Relaxed crystal structures

KAg3Ga20S32 (I-42m), relaxed in HSE06:
{"group": "I-42m", "cell": {"a": 10.423, "c": 23.589}, "sites": [["K", "2a", 0, 0, 0], ["Ag", "2b", 0, 0, 0.5], ["Ag", "4c", 0, 0.5, 0], ["Ga", "8i", 0.2498, 0.2498, 0.2502], ["Ga", "16j", 0.0002, 0.2495, 0.6331], ["Ga", "16j", 0.0007, 0.2541, 0.8633], ["S", "8i", 0.1209, 0.1209, 0.1965], ["S", "8i", 0.1213, 0.1213, 0.6953], ["S", "8i", 0.1258, 0.1258, 0.422], ["S", "8i", 0.1388, 0.1388, 0.9143], ["S", "16j", 0.1158, 0.3777, 0.3026], ["S", "16j", 0.1255, 0.3722, 0.079]]}

Ag3InGa20S32 (I-42m), relaxed in HSE06:
{"group": "I-42m", "cell": {"a": 10.421, "c": 23.639}, "sites": [["Ag", "2a", 0, 0, 0], ["Ag", "4c", 0, 0.5, 0], ["In", "2b", 0, 0, 0.5], ["Ga", "8i", 0.2497, 0.2497, 0.2497], ["Ga", "16j", 0.0003, 0.2495, 0.8668], ["Ga", "16j", 0.0002, 0.2546, 0.6371], ["S", "8i", 0.1208, 0.1208, 0.3034], ["S", "8i", 0.1214, 0.1214, 0.8047], ["S", "8i", 0.1257, 0.1257, 0.0782], ["S", "8i", 0.138, 0.138, 0.5863], ["S", "16j", 0.1153, 0.3775, 0.1976], ["S", "16j", 0.1254, 0.3724, 0.4208]]}

Ag3AuGa20S32 (I-42m), relaxed in HSE06:
{"group": "I-42m", "cell": {"a": 10.436, "c": 22.692}, "sites": [["Ag", "2a", 0, 0, 0], ["Ag", "4c", 0, 0.5, 0], ["Au", "2b", 0, 0, 0.5], ["Ga", "8i", 0.2499, 0.2499, 0.25], ["Ga", "16j", 0.0004, 0.2495, 0.6301], ["Ga", "16j", 0.0001, 0.2501, 0.8693], ["S", "8i", 0.12, 0.12, 0.1947], ["S", "8i", 0.1201, 0.1201, 0.6946], ["S", "8i", 0.1289, 0.1289, 0.4271], ["S", "8i", 0.1308, 0.1308, 0.9259], ["S", "16j", 0.1199, 0.3792, 0.3056], ["S", "16j", 0.1304, 0.3691, 0.0739]]}

TlScS2 (R-3m), relaxed in HSE06:
{"group": "R-3m", "cell": {"a": 3.8, "c": 22.39}, "sites": [["Tl", "3a", 0, 0, 0], ["Sc", "3b", 0, 0, 0.5], ["S", "6c", 0, 0, 0.2292]]}

Ag3CuGa20S32 (I-42m), relaxed in HSE06:
{"group": "I-42m", "cell": {"a": 10.434, "c": 22.412}, "sites": [["Ag", "2a", 0, 0, 0], ["Ag", "4c", 0, 0.5, 0], ["Cu", "2b", 0, 0, 0.5], ["Ga", "8i", 0.2498, 0.2498, 0.25], ["Ga", "16j", 0.0002, 0.2474, 0.6279], ["Ga", "16j", 0.0001, 0.2503, 0.8701], ["S", "8i", 0.1195, 0.1195, 0.1946], ["S", "8i", 0.1198, 0.1198, 0.6942], ["S", "8i", 0.1234, 0.1234, 0.4315], ["S", "8i", 0.1326, 0.1326, 0.9272], ["S", "16j", 0.1189, 0.3775, 0.3066], ["S", "16j", 0.1316, 0.3676, 0.0724]]}

LiAg3Ga20S32 (I-42m), relaxed in HSE06:
{"group": "I-42m", "cell": {"a": 10.426, "c": 22.69}, "sites": [["Li", "2a", 0, 0, 0], ["Ag", "2b", 0, 0, 0.5], ["Ag", "4c", 0, 0.5, 0], ["Ga", "8i", 0.2497, 0.2497, 0.25], ["Ga", "16j", 0, 0.2488, 0.1301], ["Ga", "16j", 0.0002, 0.2501, 0.6306], ["S", "8i", 0.1198, 0.1198, 0.3054], ["S", "8i", 0.1202, 0.1202, 0.8052], ["S", "8i", 0.1255, 0.1255, 0.0727], ["S", "8i", 0.1312, 0.1312, 0.5738], ["S", "16j", 0.1196, 0.3788, 0.1943], ["S", "16j", 0.1306, 0.3694, 0.426]]}

TlAg3Ga20S32 (I-42m), relaxed in HSE06:
{"group": "I-42m", "cell": {"a": 10.428, "c": 23.624}, "sites": [["Tl", "2a", 0, 0, 0], ["Ag", "2b", 0, 0, 0.5], ["Ag", "4c", 0, 0.5, 0], ["Ga", "8i", 0.2495, 0.2495, 0.2502], ["Ga", "16j", 0.0003, 0.2495, 0.6333], ["Ga", "16j", 0.0005, 0.2547, 0.863], ["S", "8i", 0.1206, 0.1206, 0.1964], ["S", "8i", 0.1216, 0.1216, 0.6954], ["S", "8i", 0.1253, 0.1253, 0.4217], ["S", "8i", 0.1406, 0.1406, 0.9136], ["S", "16j", 0.1153, 0.3775, 0.3023], ["S", "16j", 0.1254, 0.3724, 0.0792]]}

NaAg3Ga20S32 (I-42m), relaxed in HSE06:
{"group": "I-42m", "cell": {"a": 10.423, "c": 23.12}, "sites": [["Na", "2a", 0, 0, 0], ["Ag", "2b", 0, 0, 0.5], ["Ag", "4c", 0, 0.5, 0], ["Ga", "8i", 0.25, 0.25, 0.25], ["Ga", "16j", 0.0001, 0.2498, 0.3682], ["Ga", "16j", 0.0004, 0.2514, 0.1333], ["S", "8i", 0.1205, 0.1205, 0.305], ["S", "8i", 0.1205, 0.1205, 0.8044], ["S", "8i", 0.1286, 0.1286, 0.5758], ["S", "8i", 0.1319, 0.1319, 0.0789], ["S", "16j", 0.1186, 0.3791, 0.6958], ["S", "16j", 0.1281, 0.3708, 0.9237]]}

TlAg3Ga20S32 (C2), no spin, relaxed in HSE06:
{"group": "I2", "cell": {"a": 10.433, "b": 10.411, "c": 23.586, "beta": 92}, "sites": [["Tl", "2a", 0, 0.0612, 0], ["Ag", "2a", 0, 0.5028, 0], ["Ag", "2b", 0.5, 0.5116, 0], ["Ag", "2b", 0.5, 0.003, 0], ["Ga", "4c", 0.2519, 0.2501, 0.2506], ["Ga", "4c", 0.7527, 0.7499, 0.25], ["Ga", "4c", -0.0093, 0.2486, 0.6331], ["Ga", "4c", 0.9917, 0.7507, 0.6332], ["Ga", "4c", 0.2438, 0.0008, 0.6335], ["Ga", "4c", 0.7433, 0.9991, 0.6325], ["Ga", "4c", 0.0105, 0.2541, 0.8608], ["Ga", "4c", 1.0087, 0.7492, 0.8665], ["Ga", "4c", 0.2652, -0.0015, 0.8603], ["Ga", "4c", 0.7551, 1, 0.8661], ["S", "4c", 0.1198, 0.1201, 0.1966], ["S", "4c", 0.8777, 0.8787, 0.1965], ["S", "4c", 0.1187, 0.1214, 0.6953], ["S", "4c", 0.8756, 0.8795, 0.6954], ["S", "4c", 0.139, 0.1267, 0.4231], ["S", "4c", 0.8859, 0.8761, 0.421], ["S", "4c", 0.1595, 0.1422, 0.9098], ["S", "4c", 0.883, 0.8719, 0.9194], ["S", "4c", 0.1234, 0.3778, 0.304], ["S", "4c", 0.8927, 0.6219, 0.3009], ["S", "4c", 0.3818, 0.1189, 0.3053], ["S", "4c", 0.626, 0.8855, 0.3005], ["S", "4c", 0.1138, 0.3677, 0.0804], ["S", "4c", 0.864, 0.6249, 0.0774], ["S", "4c", 0.3639, 0.1249, 0.0776], ["S", "4c", 0.618, 0.8718, 0.0803]]}
